Trigonal Lu3RhO from first principles

This crystal was built from Sc3IrO (C2/c; itself a constructed crystal) by replacing Sc by Lu, then replacing Ir by Rh.

The geometry is from r2SCAN (VASP, 520 eV cutoff) under symmetry constraints. Values from PBEsol (VASP) and the machine-learned potential PET-OMat-S follow a separate relaxation.

Computing times, on virtual CPUs of a shared Intel Xeon server
Method | k-points | One run
r2SCAN (VASP) | 6×6×6 | not given
r2SCAN (GPAW) | 6×6×6 | 11 min on 8 CPUs
PBEsol (VASP) | 6×6×6 | not given
MS1 (VASP) | 6×6×6 | not given
PET-OMat-S | n/a | under 1 s on 1 CPU
PBEsol+DMFT (w2dynamics) | 6×6×6 | not given
One run is the wall time to compute the 10-atom cell from scratch, at fixed geometry with those k-points, plus any analysis of its bands, orbitals and charges, which differs between methods. DMFT's k-points and times are for primitive cells, which can have fewer atoms, and one run covers its bands and all the iterations of its loop.

A machine-learned potential finds that this structure, once disturbed, distorts and gains at least 59 meV per atom. The density of states is a broadened average over interpolated bands, and can be 20% or more from the value at the Fermi level itself.

Trigonal, R-3c (No. 167, hexagonal axes), with a = 6.457 Å, c = 15.616 Å
O 6b (0, 0, 0)
Lu 18e (0, 0.4098, 1/4)
Rh 6a (0, 0, 1/4)

At 0 K, PET-OMat-S finds a vibration that is very soft or unstable.

Method | Formation energy (eV/atom) | Volume per atom (Å³) | Bulk modulus (GPa) | Density of states at E_F (states/eV per atom)
r2SCAN | −1.661 | 18.79 | n/a | 0.84
PBEsol | −1.538 | 18.28 | n/a | 0.86
PET-OMat-S | n/a | 18.80 | 102 | n/a

It has no band gap in r2SCAN. Dynamical mean-field theory (PBEsol+DMFT in w2dynamics; U = 4.5 eV and J = 0.67 eV on Rh d; a static U of 8 eV on O p; no 4f states) describes the paramagnet at 600 K. Such results depend on U and J, and some true Mott insulators stay metals. The paramagnet is a Fermi liquid. It has a mass enhancement of 1.0 and no large unscreened d moment.